Relaxed crystal structures

Hf2NbAl (Cmcm), relaxed in OFR2:
{"group": "Cmcm", "cell": {"a": 6.312, "b": 9.889, "c": 4.869}, "sites": [["Hf", "8g", 0.2407, 0.1009, 0.25], ["Nb", "4c", 0, 0.3589, 0.25], ["Al", "4c", 0, 0.8384, 0.25]]}

Hf2NbAl (P4/mmm), relaxed in r2SCAN:
{"group": "P4/mmm", "cell": {"a": 3.466, "c": 6.479}, "sites": [["Hf", "2g", 0, 0, 0.2458], ["Nb", "1c", 0.5, 0.5, 0], ["Al", "1d", 0.5, 0.5, 0.5]]}

NbNiGe2 (P4/nmm), relaxed in r2SCAN:
{"group": "P4/nmm", "origin": 2, "cell": {"a": 3.66, "c": 8.854}, "sites": [["Nb", "2c", 0.25, 0.25, 0.2686], ["Ni", "2a", 0.75, 0.25, 0], ["Ge", "2b", 0.75, 0.25, 0.5], ["Ge", "2c", 0.25, 0.25, 0.8304]]}
